Relaxed surfaces of NiGeO3 (Pbca)

Miller indices refer to the conventional cell with roughly a = 18.6 Å, b = 8.9 Å, c = 5.3 Å. A slab's termination, or an adsorbate's site, needn't be the most stable one. Unless it was free, the lattice is the bulk crystal's, which may come from another functional.

A (210) slab (32 Ge, 32 Ni and 96 O atoms), relaxed in r2SCAN+U:
160
Lattice="5.329 0 0 0 25.8651 0 0 0 26.7024" pbc="T T F"
O 2.496 12.256 6.954
O 0.168 25.189 6.954
O 1.078 5.771 7.143
O 1.587 18.703 7.143
Ni 0.831 0.999 7.631
O 2.738 9.253 7.585
Ni 1.834 13.931 7.631
O 5.256 22.185 7.585
Ni 1.824 7.44 7.684
Ni 0.84 20.373 7.684
O 1.663 2.865 7.78
O 1.001 15.798 7.78
Ge 2.762 10.952 8.011
Ge 5.232 23.885 8.011
Ge 0.976 4.422 8.177
Ge 1.689 17.354 8.177
O 2.545 0.48 8.335
O 0.12 13.413 8.335
O 3.536 6.851 8.418
O 4.458 19.784 8.418
O 4.552 4.112 8.647
O 3.442 17.044 8.647
Ni 3.352 2.242 8.699
Ni 4.642 15.174 8.699
Ni 4.242 8.645 8.784
O 4.414 10.773 8.78
Ni 3.752 21.578 8.784
O 3.58 23.706 8.78
O 5.018 1.193 9.19
O 2.976 14.125 9.19
O 0.747 7.968 9.275
O 1.917 20.901 9.275
Ge 3.636 5.457 9.442
Ge 0.157 12.043 9.391
Ge 4.357 18.389 9.442
Ge 2.508 24.976 9.391
O 1.757 11.233 9.487
O 0.908 24.166 9.487
O 1.937 4.887 9.689
O 0.727 17.819 9.689
O 3.242 8.778 10.595
O 4.752 21.711 10.595
O 3.509 2.44 10.785
Ge 1.529 8.243 10.785
O 4.485 15.373 10.785
Ge 1.136 21.176 10.785
Ge 5.084 1.593 10.868
O 4.408 5.769 10.948
Ge 2.91 14.526 10.868
O 3.586 18.702 10.948
O 0.112 12.468 11.065
O 2.552 25.4 11.065
O 0.85 2.9 11.285
O 1.815 15.832 11.285
O 0.593 9.598 11.509
O 2.072 22.531 11.509
Ni 0.848 5.087 11.586
Ni 1.817 18.02 11.586
Ni 1.764 11.497 11.698
Ni 0.9 24.43 11.698
O 1.643 6.942 11.953
Ge 4.216 9.322 12.017
O 1.021 19.874 11.953
Ge 3.778 22.255 12.017
O 5.24 0.344 12.064
Ge 2.415 2.759 12.134
O 2.754 13.277 12.064
Ge 0.25 15.692 12.134
O 3.491 10.791 12.498
O 4.503 23.724 12.498
O 2.429 4.383 12.692
Ni 3.455 6.117 12.708
O 0.235 17.315 12.692
Ni 4.539 19.049 12.708
Ni 4.51 12.526 12.83
Ni 3.484 25.459 12.83
O 4.331 7.976 13.123
O 3.662 20.909 13.123
O 2.548 1.455 13.273
O 0.116 14.388 13.273
O 5.213 5.361 13.431
O 2.781 18.293 13.431
O 0.998 11.772 13.58
O 1.667 24.704 13.58
Ni 0.819 7.222 13.874
Ni 1.845 20.155 13.874
Ni 0.79 0.699 13.996
O 5.094 2.433 14.011
Ni 1.875 13.632 13.996
O 2.9 15.366 14.011
O 1.838 8.957 14.205
O 0.826 21.89 14.205
Ge 5.079 4.057 14.569
O 2.575 6.472 14.639
Ge 2.914 16.989 14.569
O 0.089 19.404 14.639
Ge 1.113 10.426 14.686
Ge 1.551 23.359 14.686
O 3.686 12.806 14.75
O 4.308 25.739 14.75
Ni 3.565 8.251 15.005
Ni 4.429 21.184 15.005
Ni 3.512 1.729 15.117
Ni 4.481 14.661 15.117
O 4.736 10.15 15.194
O 3.257 23.082 15.194
O 3.514 3.916 15.418
O 4.479 16.849 15.418
O 5.217 7.281 15.638
O 2.777 20.213 15.638
O 1.744 1.047 15.755
Ge 2.419 5.223 15.835
O 0.921 13.979 15.755
Ge 0.245 18.155 15.835
O 0.844 4.375 15.918
Ge 3.8 11.505 15.918
O 1.82 17.308 15.918
Ge 4.193 24.437 15.918
O 2.087 10.97 16.108
O 0.577 23.903 16.108
O 4.602 1.929 17.014
O 3.392 14.862 17.014
O 3.572 8.515 17.216
O 4.421 21.448 17.216
Ge 0.972 1.359 17.261
Ge 5.172 7.705 17.312
Ge 1.693 14.291 17.261
Ge 2.821 20.638 17.312
O 4.582 11.78 17.428
O 3.412 24.712 17.428
O 2.353 5.623 17.513
O 0.311 18.555 17.513
O 0.915 8.975 17.924
Ni 1.087 11.103 17.92
O 1.749 21.908 17.924
Ni 1.577 24.036 17.92
Ni 0.688 4.574 18.004
Ni 1.977 17.507 18.004
O 1.887 2.704 18.056
O 0.777 15.637 18.056
O 1.793 12.897 18.285
O 0.871 25.83 18.285
O 5.209 6.335 18.368
O 2.784 19.268 18.368
Ge 3.64 2.394 18.526
Ge 4.353 15.326 18.526
Ge 2.567 8.796 18.692
Ge 0.097 21.729 18.692
O 4.328 3.95 18.923
O 3.666 16.883 18.923
Ni 3.505 12.308 19.019
Ni 4.489 25.241 19.019
Ni 3.496 5.817 19.072
O 2.591 10.495 19.118
Ni 4.498 18.75 19.072
O 0.073 23.428 19.118
O 3.742 1.045 19.56
O 4.251 13.978 19.56
O 2.833 7.492 19.749
O 5.161 20.424 19.749

A (010) slab (32 Ge, 32 Ni and 96 O atoms), relaxed in r2SCAN+U:
160
Lattice="5.329 0 0 0 18.7782 0 0 0 32.0941" pbc="T T F"
O 4.956 3.457 6.967
O 3.038 12.846 6.967
O 1.989 1.149 7.257
O 0.675 10.538 7.257
Ni 3.524 2.249 7.452
Ni 4.469 11.638 7.452
Ge 4.988 4.361 8.418
Ge 3.006 13.75 8.418
Ge 1.07 0.49 8.523
O 5.029 6.092 8.544
Ge 1.595 9.88 8.523
O 2.965 15.481 8.544
O 4.653 1.036 8.7
O 1.769 8.152 8.652
O 3.34 10.425 8.7
O 0.896 17.541 8.652
Ni 3.407 7.13 8.781
Ni 4.587 16.519 8.781
O 3.394 3.662 8.969
O 4.6 13.051 8.969
O 0.73 3.693 9.696
O 1.935 13.082 9.696
O 1.962 1.062 10.028
O 0.702 10.451 10.028
Ni 0.764 7.094 10.127
Ni 1.901 16.483 10.127
Ge 3.686 0.577 10.162
Ge 2.321 4.284 10.211
O 2.496 6.025 10.185
O 4.347 8.205 10.172
Ge 4.308 9.966 10.162
Ge 0.343 13.674 10.211
O 0.169 15.414 10.185
O 3.647 17.594 10.172
O 5.108 5.898 11.446
O 2.885 15.287 11.446
O 4.412 1.304 11.525
Ni 0.825 2.269 11.513
O 3.582 10.693 11.525
Ni 1.839 11.658 11.513
O 2.398 3.518 11.745
Ni 3.511 7.101 11.717
O 1.766 8.077 11.671
O 0.267 12.907 11.745
Ni 4.483 16.49 11.717
O 0.899 17.466 11.671
Ni 3.434 2.308 13.011
O 5.193 3.348 13.005
Ge 5.094 5.085 12.961
Ge 1.045 8.839 13.021
Ni 4.559 11.697 13.011
O 2.801 12.737 13.005
Ge 2.899 14.474 12.961
Ge 1.619 18.228 13.021
O 1.66 1.204 13.05
O 1.005 10.593 13.05
O 4.655 8.321 13.187
O 3.339 17.711 13.187
O 3.508 5.754 13.458
O 4.486 15.143 13.458
O 0.844 5.755 14.186
O 1.821 15.144 14.186
O 1.994 8.321 14.468
O 0.67 17.71 14.468
O 4.329 1.213 14.588
Ni 0.784 2.301 14.623
O 2.542 3.346 14.63
Ge 3.709 8.85 14.629
O 3.665 10.602 14.588
Ni 1.88 11.69 14.623
O 0.122 12.735 14.63
Ge 4.285 18.239 14.629
Ge 2.426 5.082 14.677
Ge 0.239 14.471 14.677
O 5.115 3.526 15.884
O 2.878 12.915 15.884
Ni 0.852 7.098 15.971
O 4.432 8.097 15.985
Ni 1.812 16.488 15.971
O 3.561 17.486 15.985
O 1.768 1.292 16.109
Ni 3.517 2.291 16.123
O 0.896 10.681 16.109
Ni 4.477 11.68 16.123
O 2.451 5.863 16.21
O 0.214 15.252 16.21
Ge 5.091 4.307 17.417
Ge 2.903 13.696 17.417
Ge 1.045 0.539 17.465
O 5.207 6.044 17.464
Ni 3.449 7.088 17.47
O 1.664 8.176 17.507
Ge 1.62 9.928 17.465
O 2.787 15.433 17.464
Ni 4.545 16.477 17.47
O 1 17.566 17.507
O 4.659 1.069 17.626
O 3.335 10.458 17.626
O 3.508 3.635 17.908
O 4.485 13.024 17.908
O 0.843 3.635 18.636
O 1.821 13.024 18.636
O 1.991 1.068 18.907
O 0.674 10.457 18.907
O 4.324 8.185 19.044
O 3.67 17.574 19.044
Ge 3.71 0.55 19.073
Ge 2.43 4.304 19.133
O 2.528 6.042 19.089
Ni 0.769 7.081 19.083
Ge 4.284 9.939 19.073
Ge 0.235 13.693 19.133
O 0.136 15.431 19.089
Ni 1.895 16.47 19.083
O 5.062 5.871 20.348
O 2.931 15.26 20.348
O 4.431 1.312 20.423
Ni 0.846 2.288 20.377
O 3.563 10.701 20.423
Ni 1.818 11.677 20.377
O 2.444 3.491 20.647
Ni 3.49 7.12 20.582
O 1.747 8.085 20.569
O 0.221 12.88 20.647
Ni 4.504 16.509 20.582
O 0.917 17.474 20.569
O 1.683 1.184 21.922
O 5.16 3.364 21.908
Ge 4.986 5.105 21.883
Ge 1.021 8.812 21.932
O 0.982 10.573 21.922
O 2.833 12.754 21.908
Ge 3.008 14.494 21.883
Ge 1.643 18.201 21.932
Ni 3.429 2.295 21.967
Ni 4.565 11.684 21.967
O 4.627 8.327 22.066
O 3.367 17.716 22.066
O 3.394 5.696 22.398
O 4.6 15.085 22.398
O 0.729 5.727 23.125
O 1.936 15.117 23.125
Ni 0.743 2.26 23.313
Ni 1.922 11.649 23.313
O 4.434 1.237 23.442
O 1.989 8.353 23.395
O 3.56 10.626 23.442
O 0.676 17.742 23.395
O 2.364 3.297 23.55
Ge 3.734 8.899 23.572
O 0.3 12.686 23.55
Ge 4.259 18.288 23.572
Ge 2.323 5.028 23.676
Ge 0.341 14.417 23.676
Ni 0.86 7.14 24.642
Ni 1.805 16.529 24.642
O 4.654 8.241 24.838
O 3.339 17.63 24.838
O 2.292 5.933 25.127
O 0.373 15.322 25.127

A (110) slab (32 Ge, 32 Ni and 96 O atoms), relaxed in r2SCAN+U with the first 110 atoms held:
160
Lattice="5.329 0 0 0 20.7778 0 0 0 33.3697" pbc="T T F"
O 2.47 5.16 11.304
O 2.764 18.359 11.353
Ni 0.87 3.938 11.612
Ge 3.717 11.192 11.612
Ge 5.116 7.081 11.728
O 2.001 10.648 11.694
Ni 4.459 14.397 11.76
O 3.651 0.189 11.869
O 3.537 7.905 11.887
O 4.447 3.042 12.05
Ge 2.877 16.772 12.059
O 0.882 13.49 12.175
Ni 1.859 19.995 12.369
O 5.23 5.53 12.509
O 0.873 8.212 12.535
O 4.457 16.372 12.797
O 0.099 19.055 12.823
Ni 3.47 4.589 12.963
O 4.447 11.094 13.157
O 0.882 0.764 13.282
Ge 2.452 7.813 13.273
O 1.792 16.679 13.445
O 1.678 3.618 13.463
Ni 0.87 10.187 13.572
O 3.328 13.936 13.638
Ge 0.213 17.503 13.604
Ge 1.612 13.392 13.72
Ni 4.459 20.646 13.72
O 2.565 6.226 13.979
O 2.859 19.424 14.028
Ge 1.612 2.022 14.185
O 2.47 9.175 14.323
Ni 0.806 5.279 14.419
O 1.678 11.823 14.497
O 3.328 1.613 14.554
O 0.663 14.486 14.797
O 4.342 4.276 14.854
Ni 3.47 10.82 14.932
O 5.134 6.924 15.028
Ge 4.277 14.078 15.166
O 0.195 17.453 15.323
O 5.23 9.873 15.372
Ge 4.277 2.707 15.631
Ni 1.794 16.231 15.63
O 0.663 2.163 15.713
Ge 2.877 19.374 15.747
Ni 3.535 5.912 15.779
O 4.342 12.481 15.888
O 4.457 20.198 15.906
Ge 5.116 8.286 16.078
O 3.546 15.335 16.069
O 1.783 5.005 16.194
Ni 0.806 11.51 16.388
O 2.764 17.822 16.528
O 1.792 20.504 16.554
O 3.537 7.887 16.816
O 2.565 10.569 16.842
Ni 4.523 16.881 16.982
O 3.546 2.609 17.176
O 1.783 13.057 17.301
Ge 0.213 20.105 17.291
O 0.873 8.194 17.464
O 0.987 15.91 17.482
Ni 1.794 1.702 17.591
Ge 2.452 9.018 17.622
Ge 1.052 4.907 17.738
O 4.666 5.451 17.656
Ni 3.535 12.161 17.739
O 5.134 10.939 18.047
O 0.099 18.518 17.997
Ge 1.052 14.314 18.203
O 0.195 0.69 18.342
Ni 1.859 17.571 18.438
O 0.987 3.337 18.516
O 4.666 13.906 18.572
O 2.001 6 18.816
O 3.651 16.569 18.872
Ni 4.523 2.335 18.951
O 2.859 19.216 19.047
Ge 3.717 5.592 19.185
O 2.47 8.967 19.342
O 2.764 1.388 19.391
Ni 0.87 7.745 19.649
O 2.001 14.455 19.732
Ge 3.717 14.999 19.65
Ge 5.116 10.888 19.766
Ni 4.459 18.204 19.797
O 3.651 3.996 19.907
O 3.537 11.712 19.925
O 4.447 6.849 20.088
Ge 2.877 20.579 20.097
O 0.882 17.297 20.213
Ni 1.859 3.024 20.407
O 5.23 9.337 20.547
O 0.873 12.019 20.573
O 4.457 20.179 20.835
O 0.099 2.084 20.861
Ni 3.47 8.396 21.001
O 4.447 14.901 21.195
O 0.882 4.571 21.32
Ge 2.452 11.62 21.31
O 1.678 7.425 21.501
O 1.792 20.486 21.483
Ge 0.213 0.532 21.641
Ni 0.87 13.994 21.61
O 3.328 17.743 21.675
Ni 4.459 3.675 21.758
Ge 1.612 17.199 21.757
O 2.565 10.033 22.016
O 2.859 2.453 22.065
O 5.036 3.11 7.046
O 0.1 6.165 7.35
Ge 5.122 4.585 7.926
Ni 3.581 2.268 7.981
O 2.076 1.104 8.316
Ni 0.827 7.537 8.453
O 3.499 4.181 8.719
O 2.536 6.833 8.961
O 1.715 9.269 9.22
O 0.808 4.428 9.44
O 1.159 12.209 9.489
O 4.683 1.612 9.617
Ge 2.396 5.222 9.584
Ge 1.093 1.036 9.698
Ni 3.379 8.353 9.857
O 5.05 7.246 10.015
Ge 1.047 10.614 10.095
O 4.638 10.161 10.463
Ni 1.963 13.578 10.506
O 0.846 20.295 10.549
O 1.98 2.166 10.852
O 3.684 12.813 10.957
O 2.871 15.365 11.016
Ge 3.713 1.809 11.126
Ni 4.505 19.414 11.06
Ge 1.617 5.804 22.244
Ni 0.824 8.977 22.31
O 2.458 13.027 22.353
O 1.645 15.578 22.413
O 3.349 5.447 22.519
O 4.483 8.096 22.821
Ni 3.366 14.814 22.863
O 0.691 18.23 22.907
Ge 4.282 17.777 23.275
O 0.279 0.368 23.354
Ni 1.95 20.038 23.512
Ge 4.236 6.578 23.672
Ge 2.933 2.392 23.786
O 0.647 6.002 23.753
O 4.522 3.186 23.929
O 4.169 16.183 23.881
O 3.614 19.123 24.15
O 2.793 0.781 24.409
O 1.831 3.433 24.651
Ni 4.502 0.077 24.917
O 3.254 6.51 25.054
Ge 0.208 3.029 25.444
Ni 1.749 5.346 25.389
O 5.23 1.448 26.02
O 0.294 4.504 26.324
